Relaxed point defects in Zr3GaC (Cmcm)

Each is one defect in a periodic cell, named by the atoms that it adds and removes. Nearby atoms may have rearranged, and its site needn't be the most stable one. Unless it was free, the lattice is the bulk crystal's, which may come from another functional.

One interstitial H atom (C8Ga8HZr24), relaxed in r2SCAN with the lattice free:
41
Lattice="-5.1315 -5.7755 0 3.4213 11.5507 9.0316 -15.3946 -17.3264 -18.0632" pbc="T T T"
Ga -18.786 -20.201 -15.832
Zr -15.366 -16.718 -15.83
Zr -17.079 -18.772 -13.994
Zr -17.076 -15.816 -13.155
Ga -15.413 -14.345 -11.315
Zr -13.666 -12.094 -11.315
Zr -15.367 -10.031 -9.478
Zr -11.945 -10.04 -9.476
C -13.659 -11.515 -9.057
Zr -11.948 -12.997 -8.637
Zr -10.237 -7.219 -8.633
Zr -10.234 -10.942 -6.801
Ga -11.953 -8.65 -6.802
Ga -8.523 -8.65 -6.799
Zr -8.528 -5.17 -6.796
Zr -10.236 -7.225 -4.981
Zr -6.815 -7.217 -4.963
C -11.941 -5.742 -4.539
C -8.534 -5.74 -4.536
C -5.107 -5.734 -4.543
Zr -6.823 -4.257 -4.119
Zr -10.24 -4.25 -4.119
Zr -8.507 -6.343 -2.284
H -10.235 -5.204 -2.284
Ga -8.511 -2.803 -2.284
Ga -5.107 -2.834 -2.284
Zr -6.829 -0.555 -2.284
Zr -6.823 -4.257 -0.448
Zr -5.108 1.526 -0.449
C -5.107 -5.734 -0.024
C -6.809 0.033 -0.029
C -3.402 0.035 -0.031
Zr -5.105 -1.449 0.413
Zr -1.684 -1.441 0.395
Zr -3.396 0.606 2.229
Ga -1.69 2.901 2.235
Zr 0.026 4.332 4.066
C -3.395 0.036 4.489
Zr 0.028 7.295 4.911
Zr -1.691 5.258 6.748
Ga 1.764 8.713 6.748

Cu in place of one Zr atom (C12CuGa12Zr35), relaxed in r2SCAN:
60
Lattice="-10.2728 0 0 5.1364 5.764 9.026 0 23.0562 18.0521" pbc="T T T"
Ga -5.132 2.877 2.268
Zr -6.864 4.262 4.075
Zr -3.4 4.262 4.075
Zr 0.004 4.283 4.175
C -5.132 5.739 4.502
C -8.556 5.757 4.536
C -1.709 5.757 4.536
Zr -5.132 5.208 6.77
Zr -1.724 5.207 6.796
Zr 1.733 5.207 6.796
Zr -6.819 7.275 8.601
Zr -3.445 7.274 8.601
Zr 0.004 7.267 8.596
C -5.132 5.79 9.045
C -1.714 5.797 9.048
C 1.723 5.798 9.048
C 0.004 11.503 9.02
Zr -1.711 10.025 9.449
Zr 1.719 10.025 9.449
Cu -5.132 10.208 9.38
Ga -3.569 8.712 11.235
Ga 3.578 8.712 11.235
Zr -6.816 12.026 11.27
Zr -3.449 12.026 11.27
Zr 0.004 12.079 11.273
Ga -8.529 14.336 11.272
Ga -5.132 14.344 11.277
Ga -1.736 14.336 11.272
Zr -6.846 15.816 13.109
Zr -3.418 15.816 13.11
Zr 0.004 15.837 13.067
C -8.558 17.292 13.542
C -1.707 17.292 13.542
C -5.132 17.282 13.562
Zr -1.715 12.988 13.935
Zr 1.723 12.988 13.934
Zr -5.132 13.004 13.975
Ga 0.005 14.396 15.721
Ga -3.375 14.422 15.788
Ga 3.383 14.422 15.788
Zr -5.132 16.672 15.796
Zr -1.674 16.68 15.804
Zr 1.683 16.68 15.804
Zr 0.004 18.708 17.634
Zr -6.839 18.757 17.619
Zr -3.425 18.757 17.619
C -1.711 17.302 18.038
C 1.719 17.302 18.038
Zr -5.132 21.614 18.519
Zr -1.711 21.604 18.489
Zr 1.719 21.604 18.489
Zr 0.004 23.598 20.341
Zr -6.909 23.725 20.318
Zr -3.356 23.726 20.318
Zr -5.132 24.54 23.009
Zr -1.704 24.527 23.03
Zr 1.712 24.526 23.029
Ga -3.43 25.98 24.84
Ga 3.438 25.98 24.839
Ga 0.004 25.997 24.862

Cu in place of one Ga atom (C12CuGa11Zr36), relaxed in r2SCAN:
60
Lattice="-10.2728 0 0 5.1364 5.764 9.026 0 23.0562 18.0521" pbc="T T T"
Ga -5.136 2.845 2.257
Ga -8.551 2.852 2.257
Ga -1.722 2.852 2.257
Zr -6.854 4.294 4.08
Zr -3.418 4.294 4.08
Zr 0 4.29 4.081
Zr -5.136 5.195 6.768
Zr -1.715 5.175 6.772
Zr 1.715 5.175 6.772
Zr -6.853 7.237 8.597
Zr -3.42 7.237 8.597
Zr 0 7.232 8.6
C -5.136 5.77 9.026
C 0 11.531 9.03
Zr -5.136 10.054 9.459
Zr -1.718 10.058 9.459
Zr 1.718 10.058 9.459
Zr 0 12.111 11.283
Zr -6.796 12.152 11.283
Zr -3.476 12.152 11.283
Ga -8.561 14.378 11.283
Ga -1.712 14.378 11.283
Zr -6.821 15.801 13.08
Zr -3.452 15.801 13.08
Zr 0 15.805 13.115
C -3.427 11.535 13.538
C 0 11.531 13.535
C 3.427 11.535 13.538
C -8.556 17.278 13.538
C -1.717 17.278 13.538
Zr -5.136 13 13.996
Zr -1.721 13.006 13.97
Zr 1.721 13.006 13.97
Ga -3.429 14.448 15.806
Ga 0 14.432 15.798
Ga 3.429 14.448 15.806
Zr -5.136 16.723 15.797
Zr -1.715 16.703 15.793
Zr 1.715 16.703 15.793
Zr -6.858 18.77 17.621
Zr -3.415 18.77 17.621
Zr 0 18.764 17.595
C -1.71 17.299 18.053
C 1.71 17.299 18.053
C -6.853 23.042 18.053
C -3.42 23.042 18.053
Zr -5.136 21.569 18.476
Zr -1.684 21.565 18.511
Zr 1.684 21.565 18.511
Cu 0 20.181 20.309
Zr -6.855 23.619 20.309
Zr -3.417 23.619 20.309
Zr 0 23.649 20.309
C 0 23.062 22.565
Zr -5.136 24.524 22.992
Zr -1.717 24.529 22.994
Zr 1.717 24.529 22.994
Ga -3.429 25.977 24.811
Ga 0 25.96 24.82
Ga 3.429 25.977 24.811

Cu in place of one C atom (C11CuGa12Zr36), relaxed in r2SCAN:
60
Lattice="-10.2728 0 0 5.1364 5.764 9.026 0 23.0562 18.0521" pbc="T T T"
C -6.801 0.001 0.002
C -3.464 0.001 0.001
Ga -8.55 2.881 2.263
Ga -5.132 2.858 2.263
Ga -1.714 2.881 2.263
Zr -6.859 4.288 4.084
Zr -3.406 4.288 4.084
Zr 0.004 4.277 4.091
Zr -5.132 5.14 6.626
Zr -1.706 5.171 6.764
Zr 1.714 5.17 6.763
Ga -5.132 8.627 6.801
Zr 0.004 7.247 8.584
Zr -7.055 7.356 8.576
Zr -3.209 7.356 8.577
Cu -5.132 5.777 9.025
C -6.84 11.53 9.028
C -3.425 11.53 9.028
Zr -5.132 10.038 9.453
Zr -1.716 10.055 9.451
Zr 1.724 10.055 9.452
Zr -6.829 12.122 11.28
Zr -3.436 12.122 11.28
Zr 0.004 12.066 11.28
Ga -8.608 14.343 11.329
Ga -1.655 14.342 11.329
Zr -6.857 15.812 13.117
Zr -3.407 15.812 13.117
Zr 0.004 15.83 13.113
C -3.425 11.536 13.536
C 0.004 11.542 13.507
C 3.433 11.535 13.536
C -8.562 17.288 13.546
C -1.703 17.288 13.546
C -5.132 17.286 13.575
Zr -5.132 12.993 13.968
Zr -1.722 13.014 13.963
Zr 1.73 13.015 13.963
Ga -3.477 14.484 15.749
Ga 3.486 14.484 15.749
Zr -1.692 16.7 15.801
Zr 1.7 16.699 15.801
Zr -5.132 16.761 15.802
Zr -6.853 18.771 17.63
Zr -3.411 18.771 17.63
Zr 0.004 18.781 17.628
C -5.132 17.295 18.054
Zr -1.911 21.474 18.504
Zr 1.919 21.474 18.505
Zr -5.132 21.576 18.496
Ga 0.004 20.191 20.281
Zr -6.841 23.652 20.318
Zr -3.423 23.652 20.318
Zr 0.004 23.689 20.456
Zr -5.132 24.546 22.991
Zr -1.725 24.537 22.998
Zr 1.733 24.537 22.998
Ga -3.418 25.945 24.82
Ga 3.427 25.944 24.82
Ga 0.004 25.964 24.818

One interstitial He atom (C10Ga10HeZr30), relaxed in r2SCAN with the lattice free:
51
Lattice="0 0 9.0242 8.5591 -5.7826 0 8.5591 5.7826 0" pbc="T T T"
Zr 10.271 4.263 0.313
Zr 5.117 -1.455 0.404
Zr 8.552 -1.471 0.409
Zr 11.99 -1.471 0.409
Zr 6.866 4.328 0.404
Zr 8.439 -5.071 2.236
Ga 6.779 -2.862 2.236
Ga 10.271 -2.914 2.236
He 1.712 -0.539 2.237
Zr 6.836 0.587 2.236
Zr 10.271 0.589 2.236
Zr 13.705 0.587 2.236
Zr 3.543 0.711 2.236
Ga 8.533 2.836 2.236
Ga 12.009 2.836 2.236
Ga 5.204 2.921 2.236
Zr 5.117 -1.455 4.068
Zr 8.552 -1.471 4.063
Zr 11.99 -1.471 4.063
Zr 6.866 4.328 4.068
Zr 10.271 4.263 4.159
C 8.582 -5.756 4.473
C 3.4 0.026 4.473
C 6.849 0.013 4.495
C 10.271 0.001 4.493
C 13.693 0.013 4.495
Zr 6.842 -4.281 4.92
Zr 10.271 -4.273 4.92
Zr 5.141 1.502 4.92
Zr 8.565 1.489 4.917
Zr 11.977 1.489 4.917
Ga 8.547 -2.85 6.748
Ga 11.994 -2.85 6.748
Ga 5.125 -2.849 6.748
Zr 3.415 -0.551 6.748
Zr 6.835 -0.565 6.748
Zr 10.271 -0.583 6.748
Zr 13.707 -0.565 6.748
Ga 6.858 2.934 6.748
Ga 10.271 2.927 6.748
Zr 8.568 5.231 6.748
Zr 6.842 -4.281 8.576
Zr 10.271 -4.274 8.577
Zr 5.141 1.502 8.576
Zr 8.565 1.489 8.579
Zr 11.977 1.489 8.579
C 8.582 -5.756 9.023
C 3.401 0.026 9.023
C 6.849 0.013 9.001
C 10.271 0.001 9.004
C 13.693 0.013 9.001

One interstitial B atom (BC14Ga14Zr42), relaxed in r2SCAN with the lattice free:
71
Lattice="0 0 9.0149 11.9612 5.8215 0 23.9224 23.2861 -0.0001" pbc="T T T"
C 0.022 0.014 0.023
C 8.55 5.786 0.012
C 13.696 11.526 0.043
C 17.108 11.605 0.004
C 18.841 17.429 0.012
C 22.245 17.426 0.004
C 27.37 23.3 0.023
Zr 6.859 4.304 0.441
Zr 20.533 15.947 0.441
Zr 17.099 15.96 0.436
Zr 34.214 27.603 0.436
Zr 11.98 10.114 0.451
Zr 15.411 10.114 0.451
Zr 25.657 21.833 0.452
Ga 5.182 2.846 2.262
Zr 8.551 6.364 2.262
Zr 11.97 6.404 2.262
Ga 10.248 8.668 2.262
Ga 13.696 8.67 2.262
Zr 13.696 12.182 2.262
Zr 17.085 12.209 2.262
Ga 15.378 14.498 2.262
Ga 18.801 14.49 2.262
Zr 18.84 18.007 2.262
Zr 22.267 18.031 2.262
Ga 23.975 20.32 2.262
Zr 27.382 23.869 2.262
Ga 32.513 26.133 2.261
Zr 6.859 4.304 4.082
Zr 11.98 10.114 4.072
Zr 15.411 10.114 4.072
Zr 20.533 15.947 4.082
Zr 17.099 15.96 4.087
Zr 25.657 21.833 4.071
Zr 34.214 27.603 4.087
C 0.022 0.014 4.501
C 8.55 5.786 4.511
C 13.696 11.526 4.48
C 17.108 11.605 4.519
C 18.841 17.429 4.511
C 22.245 17.426 4.519
C 27.37 23.3 4.5
Zr 1.734 1.507 4.936
Zr 10.228 7.289 4.907
Zr 29.125 24.754 4.907
Zr 15.355 13.077 5.016
Zr 18.8 13.094 4.951
Zr 20.552 18.916 4.951
Zr 23.998 18.899 5.016
Ga 3.56 2.818 6.769
Zr 8.555 5.215 6.769
Ga 11.87 8.64 6.769
Zr 13.696 10.754 6.769
Zr 17.134 10.996 6.769
B 13.696 12.99 6.769
Ga 20.519 14.548 6.769
Ga 17.111 14.613 6.769
Zr 22.218 16.818 6.769
Zr 18.836 16.858 6.769
Ga 22.241 20.435 6.769
Ga 25.657 20.764 6.769
Zr 23.892 22.82 6.769
Zr 27.421 22.82 6.769
Ga 30.794 26.191 6.769
Zr 15.355 13.077 8.522
Zr 23.998 18.899 8.522
Zr 1.734 1.507 8.603
Zr 10.228 7.289 8.631
Zr 18.8 13.094 8.587
Zr 20.552 18.916 8.587
Zr 29.125 24.754 8.631

One interstitial O atom (C14Ga14OZr42), relaxed in r2SCAN with the lattice free:
71
Lattice="0 0 9.0659 11.9893 5.7655 0 23.9786 23.0618 0" pbc="T T T"
C 17.129 11.538 0
C 22.267 17.303 0
C 23.995 23.036 0.018
C 27.39 23.036 0.018
Zr 6.85 4.281 0.419
Zr 11.992 10.044 0.405
Zr 15.414 10.044 0.405
Zr 17.137 15.805 0.417
Zr 20.557 15.812 0.419
Zr 34.248 27.336 0.417
Zr 25.693 21.533 0.497
Ga 5.141 2.869 2.262
Zr 8.564 6.331 2.262
Zr 11.957 6.334 2.262
Ga 10.276 8.634 2.262
Ga 13.703 8.664 2.262
Zr 13.703 12.101 2.262
Zr 17.136 12.083 2.262
Ga 15.454 14.362 2.262
Ga 18.837 14.391 2.262
Zr 22.26 17.849 2.262
Zr 18.842 17.862 2.262
Ga 23.942 20.128 2.262
Zr 27.439 23.631 2.262
Ga 32.548 25.922 2.262
Zr 25.693 21.533 4.027
Zr 6.85 4.281 4.105
Zr 11.992 10.044 4.119
Zr 15.414 10.044 4.119
Zr 17.137 15.805 4.107
Zr 20.557 15.812 4.105
Zr 34.248 27.336 4.107
C 8.564 5.752 4.531
C 13.703 11.528 4.535
C 17.129 11.538 4.524
C 18.843 17.283 4.531
C 22.267 17.303 4.524
C 23.995 23.036 4.506
C 27.39 23.036 4.506
Zr 1.714 1.463 4.872
Zr 10.262 7.233 4.935
Zr 29.134 24.529 4.935
Zr 15.413 13.006 4.954
Zr 18.854 13.015 4.951
Zr 20.541 18.78 4.951
Zr 23.983 18.772 4.954
Ga 3.585 2.961 6.795
Zr 8.539 5.169 6.795
Ga 11.832 8.727 6.795
Zr 13.703 10.937 6.795
Zr 17.167 11.025 6.795
Ga 17.117 14.426 6.795
Ga 20.597 14.434 6.795
Zr 18.867 16.7 6.795
Zr 22.228 16.79 6.795
Ga 22.279 20.191 6.795
Ga 25.693 20.218 6.795
Zr 24.024 22.525 6.795
Zr 27.361 22.525 6.795
O 25.693 23.833 6.795
Ga 30.788 25.965 6.795
Zr 15.413 13.006 8.636
Zr 18.854 13.015 8.639
Zr 20.541 18.78 8.639
Zr 23.983 18.772 8.636
Zr 1.714 1.463 8.718
Zr 10.262 7.233 8.655
Zr 29.134 24.529 8.655
C 8.564 5.752 9.059
C 13.703 11.528 9.055
C 18.843 17.283 9.059

One interstitial F atom (C14FGa14Zr42), relaxed in r2SCAN with the lattice free:
71
Lattice="0 0 9.0562 11.9918 5.7702 0 23.9836 23.0807 0" pbc="T T T"
C 17.134 11.561 -0.001
C 22.262 17.331 -0.001
C 24.009 23.07 -0.001
C 27.378 23.07 -0.001
Zr 6.852 4.302 0.417
Zr 11.993 10.074 0.411
Zr 15.41 10.074 0.411
Zr 17.135 15.834 0.425
Zr 20.552 15.842 0.417
Zr 34.252 27.374 0.425
Zr 25.693 21.577 0.479
Ga 5.146 2.888 2.26
Zr 8.581 6.352 2.26
Zr 11.949 6.357 2.26
Ga 10.266 8.658 2.26
Ga 13.702 8.675 2.26
Zr 13.702 12.135 2.26
Zr 17.133 12.114 2.26
Ga 15.442 14.395 2.26
Ga 18.849 14.412 2.26
Zr 18.822 17.892 2.26
Zr 22.263 17.884 2.26
Ga 23.953 20.165 2.26
Zr 27.446 23.667 2.26
Ga 32.538 25.952 2.26
Zr 25.693 21.577 4.04
Zr 6.852 4.302 4.102
Zr 11.993 10.074 4.108
Zr 15.41 10.074 4.108
Zr 17.135 15.834 4.095
Zr 20.552 15.842 4.102
Zr 34.252 27.374 4.095
C 8.562 5.774 4.524
C 13.702 11.559 4.526
C 17.134 11.561 4.52
C 18.841 17.315 4.524
C 22.262 17.331 4.52
C 24.009 23.07 4.52
C 27.378 23.07 4.52
Zr 1.71 1.517 4.811
Zr 15.414 13.034 4.95
Zr 18.865 13.036 4.941
Zr 20.53 18.806 4.941
Zr 23.981 18.804 4.95
Zr 10.278 7.25 4.951
Zr 29.118 24.56 4.951
Ga 3.529 2.991 6.788
Zr 8.567 5.187 6.788
Ga 11.883 8.761 6.788
Zr 13.702 10.974 6.788
Zr 17.15 11.036 6.788
Ga 17.156 14.422 6.788
Ga 20.577 14.466 6.788
Zr 18.837 16.728 6.788
Zr 22.245 16.806 6.788
Ga 22.239 20.192 6.788
Ga 25.693 20.242 6.788
Zr 23.923 22.465 6.788
Zr 27.464 22.465 6.788
F 25.693 23.752 6.788
Ga 30.81 26.007 6.788
Zr 10.278 7.25 8.624
Zr 15.414 13.034 8.626
Zr 18.865 13.036 8.635
Zr 20.53 18.806 8.635
Zr 23.981 18.804 8.626
Zr 29.118 24.56 8.624
Zr 1.71 1.517 8.765
C 13.702 11.559 9.049
C 8.562 5.774 9.051
C 18.841 17.315 9.051

One interstitial S atom (C14Ga14SZr42), relaxed in r2SCAN with the lattice free:
71
Lattice="0 0 9.0322 11.9825 5.8384 0 23.965 23.3536 -0.0001" pbc="T T T"
C 8.566 5.803 0.006
C 13.713 11.715 0.039
C 17.141 11.65 0.02
C 18.817 17.488 0.02
C 22.245 17.553 0.039
C 27.392 23.319 0.005
C 23.97 23.212 0.086
Zr 6.847 4.327 0.444
Zr 15.393 10.18 0.437
Zr 17.129 16.004 0.444
Zr 20.565 16.018 0.437
Zr 11.988 10.259 0.486
Zr 25.693 21.825 0.459
Zr 34.23 27.663 0.459
Ga 5.121 2.868 2.27
Zr 8.571 6.394 2.27
Zr 11.988 6.377 2.27
Ga 10.285 8.685 2.27
Ga 13.691 8.685 2.27
Zr 17.16 12.229 2.27
Zr 13.715 12.303 2.27
Ga 15.463 14.546 2.27
Ga 18.855 14.545 2.27
Zr 18.798 18.067 2.27
Zr 22.243 18.142 2.27
Ga 23.97 20.381 2.27
Zr 27.387 23.91 2.27
Ga 32.477 26.223 2.27
Zr 6.847 4.327 4.096
Zr 15.393 10.18 4.103
Zr 11.988 10.259 4.054
Zr 17.129 16.004 4.096
Zr 20.565 16.018 4.103
Zr 25.693 21.825 4.081
Zr 34.23 27.663 4.081
C 8.566 5.803 4.535
C 13.713 11.715 4.501
C 17.141 11.65 4.52
C 18.817 17.488 4.52
C 22.245 17.553 4.501
C 23.97 23.212 4.454
C 27.392 23.319 4.534
Zr 15.48 13.16 4.907
Zr 20.478 18.999 4.907
Zr 1.722 1.452 4.966
Zr 10.271 7.29 4.966
Zr 18.859 13.14 4.957
Zr 23.97 19.042 4.955
Zr 29.081 24.816 4.957
Ga 3.441 2.994 6.786
Zr 8.519 5.185 6.786
S 11.988 7.222 6.786
Ga 11.988 9.401 6.786
Zr 17.145 11.092 6.786
Zr 13.812 11.278 6.786
Ga 17.147 14.592 6.786
Ga 20.534 14.67 6.786
Zr 18.812 16.93 6.786
Zr 22.146 17.116 6.786
Ga 22.104 20.319 6.786
Ga 25.836 20.319 6.786
Zr 23.97 22.343 6.786
Zr 27.439 22.7 6.786
Ga 30.793 26.269 6.786
Zr 1.722 1.452 8.606
Zr 10.271 7.29 8.606
Zr 18.859 13.14 8.615
Zr 23.97 19.042 8.617
Zr 29.081 24.816 8.615
Zr 15.48 13.16 8.665
Zr 20.478 18.999 8.665

One interstitial Al atom (AlC14Ga14Zr42), relaxed in r2SCAN with the lattice free:
71
Lattice="0 0 9.0464 -11.9972 5.8315 0 23.9835 -23.3481 0.0001" pbc="T T T"
C 15.499 -17.603 0.001
C 10.331 -11.577 0.031
C 1.759 -5.865 0.003
C 5.155 -5.943 0.002
C -3.398 -0.079 0
C 0.071 -0.076 0.001
Zr 8.67 -13.171 0.309
Zr 11.993 -13.166 0.319
Zr 17.216 -19.056 0.427
Zr 3.433 -7.389 0.424
Zr 6.889 -7.417 0.422
Zr -1.663 -1.546 0.433
Zr -10.213 4.263 0.423
Ga 18.98 -20.474 2.257
Zr 12.034 -17.03 2.257
Zr 15.483 -17.012 2.257
Ga 10.319 -14.636 2.257
Ga 13.676 -14.64 2.257
Zr 6.904 -11.153 2.257
Zr 10.331 -11.104 2.257
Ga 5.158 -8.852 2.257
Ga 8.614 -8.803 2.257
Zr 5.172 -5.353 2.257
Zr 1.764 -5.31 2.257
Ga 0.056 -2.961 2.257
Zr -3.369 0.481 2.257
Ga -8.487 2.818 2.257
Zr 17.216 -19.056 4.087
Zr 3.433 -7.389 4.091
Zr 6.889 -7.417 4.092
Zr -1.663 -1.546 4.081
Zr -10.213 4.263 4.092
Zr 8.67 -13.171 4.205
Zr 11.993 -13.166 4.195
C 15.499 -17.603 4.514
C 6.911 -11.712 4.52
C 10.331 -11.577 4.483
C 1.759 -5.865 4.512
C 5.155 -5.943 4.512
C -3.398 -0.079 4.514
C 0.071 -0.076 4.513
Zr 13.803 -16.13 4.842
Zr -5.157 1.37 4.823
Zr 22.325 -21.974 4.938
Zr 5.169 -10.237 4.943
Zr 8.551 -10.139 4.884
Zr 3.501 -4.394 4.935
Zr 0.126 -4.294 4.873
Ga 20.035 -20.676 6.78
Zr 15.523 -18.157 6.78
Al 12.471 -14.746 6.78
Ga 10.21 -14.137 6.78
Zr 6.87 -12.214 6.78
Zr 10.382 -11.629 6.78
Ga 3.413 -8.8 6.78
Ga 6.863 -8.775 6.78
Zr 5.137 -6.494 6.78
Zr 1.801 -6.348 6.78
Ga -1.667 -2.921 6.78
Ga 1.812 -2.934 6.78
Zr -3.4 -0.647 6.78
Zr 0.069 -0.638 6.78
Ga -6.78 2.873 6.78
Zr 22.325 -21.974 8.623
Zr 5.169 -10.237 8.618
Zr 3.501 -4.394 8.626
Zr 13.803 -16.13 8.719
Zr 8.551 -10.139 8.677
Zr 0.126 -4.294 8.687
Zr -5.157 1.37 8.738
C 6.911 -11.712 9.041

One interstitial Cl atom (C14ClGa14Zr42), relaxed in r2SCAN with the lattice free:
71
Lattice="0 -0.0046 9.0474 12.011 5.8324 -0.003 24.022 23.3297 -0.012" pbc="T T T"
C 8.574 5.85 0.005
C 22.315 17.515 -0.001
Zr 6.86 4.386 0.412
Zr 12.017 10.218 0.409
Zr 15.444 10.431 0.372
Zr 17.196 15.961 0.409
Zr 20.634 15.995 0.421
Zr 25.703 21.793 0.406
Zr 34.276 27.66 0.415
Cl 3.433 2.342 1.014
Zr 11.973 6.316 2.261
Zr 8.612 6.444 2.266
Ga 10.347 8.734 2.273
Zr 13.731 12.319 2.264
Zr 17.157 12.319 2.264
Ga 15.444 14.607 2.275
Ga 18.915 14.568 2.26
Zr 18.915 17.981 2.255
Zr 22.276 18.109 2.26
Ga 23.985 20.401 2.257
Zr 27.455 23.65 2.325
Ga 32.553 26.231 2.264
Ga 5.541 2.865 2.412
Ga 13.337 8.698 2.409
Zr 15.444 10.196 4.049
Zr 17.203 15.952 4.125
Zr 20.616 16.01 4.097
Zr 25.696 21.785 4.122
Zr 34.294 27.675 4.091
Zr 6.895 4.412 4.169
Zr 11.982 10.244 4.166
C 8.598 5.873 4.529
C 13.734 11.686 4.51
C 17.155 11.686 4.51
C 18.879 17.471 4.527
C 22.29 17.538 4.523
C 24.021 23.304 4.524
C 27.455 23.257 4.562
Zr 10.323 7.328 4.943
Zr 18.888 13.185 4.946
Zr 20.565 18.993 4.937
Zr 24.012 19.017 4.943
Zr 1.733 1.441 4.965
Zr 15.444 13.167 4.96
Zr 29.156 24.77 4.953
Ga 3.433 2.987 6.713
Zr 8.582 5.28 6.789
Ga 12.016 8.793 6.795
Zr 13.736 11.129 6.777
Zr 17.153 11.129 6.777
Ga 17.194 14.593 6.772
Ga 20.639 14.611 6.774
Zr 18.909 16.884 6.772
Zr 22.306 16.945 6.783
Ga 22.261 20.443 6.771
Ga 25.706 20.426 6.769
Zr 23.99 22.717 6.769
Zr 27.455 22.676 6.778
Ga 30.883 26.291 6.786
Zr 1.677 1.42 8.586
Zr 10.304 7.307 8.621
Zr 15.444 13.243 8.582
Zr 18.907 13.191 8.616
Zr 20.585 18.972 8.615
Zr 23.992 19.023 8.613
Zr 29.212 24.75 8.574
C 13.688 11.76 9.031
C 17.2 11.76 9.031
C 18.898 17.452 9.028
C 27.455 23.134 8.997
C 24.001 23.285 9.025

One interstitial Co atom (C14CoGa14Zr42, net moment 0.3 μB), relaxed in r2SCAN with the lattice free:
71
Lattice="0 -0.0165 9.0534 11.9997 5.7992 -0.0104 23.9995 23.197 -0.0418" pbc="T T T"
Zr 25.697 21.689 0.346
Zr 6.86 4.347 0.383
Zr 11.998 10.146 0.372
Zr 15.429 10.262 0.382
Zr 17.16 15.89 0.356
Zr 20.594 15.907 0.382
Zr 34.263 27.505 0.361
Co 3.429 2.181 0.979
Zr 11.977 6.317 2.238
Zr 8.606 6.386 2.234
Ga 10.326 8.66 2.221
Zr 13.72 12.23 2.22
Zr 17.137 12.23 2.22
Ga 15.429 14.511 2.215
Ga 18.886 14.484 2.214
Zr 18.88 17.916 2.217
Zr 22.251 17.984 2.213
Ga 23.971 20.283 2.204
Ga 32.531 26.058 2.19
Ga 5.246 2.887 2.321
Ga 13.611 8.686 2.31
Zr 27.428 23.539 2.307
Zr 15.429 10.13 3.991
Zr 34.26 27.494 4.031
Zr 6.852 4.33 4.074
Zr 12.006 10.129 4.064
Zr 17.173 15.87 4.073
Zr 20.597 15.895 4.052
Zr 25.684 21.669 4.062
C 8.57 5.804 4.492
C 13.719 11.613 4.473
C 17.139 11.613 4.473
C 18.865 17.366 4.483
C 22.287 17.403 4.471
C 23.992 23.166 4.472
C 27.428 23.157 4.549
Zr 10.306 7.263 4.924
Zr 15.429 13.094 4.911
Zr 18.87 13.091 4.902
Zr 20.551 18.861 4.903
Zr 23.987 18.89 4.892
Zr 29.151 24.637 4.922
Zr 1.706 1.44 4.964
Ga 3.429 2.973 6.737
Ga 11.978 8.774 6.732
Zr 13.721 11.058 6.734
Zr 17.136 11.058 6.734
Ga 17.166 14.483 6.749
Ga 20.613 14.496 6.742
Zr 18.896 16.749 6.731
Zr 22.276 16.836 6.733
Ga 22.244 20.295 6.731
Ga 25.691 20.282 6.738
Zr 23.961 22.548 6.721
Zr 27.428 22.537 6.745
Ga 30.879 26.172 6.701
Zr 8.582 5.237 6.754
Zr 29.221 24.609 8.422
Zr 1.636 1.412 8.464
Zr 10.298 7.263 8.595
Zr 15.429 13.128 8.583
Zr 18.88 13.096 8.588
Zr 20.559 18.861 8.574
Zr 23.977 18.895 8.578
C 8.572 5.792 9.023
C 13.672 11.628 9.003
C 17.185 11.628 9.003
C 18.871 17.343 8.996
C 22.285 17.391 9.002
C 23.986 23.142 8.985
C 27.428 23.212 8.999
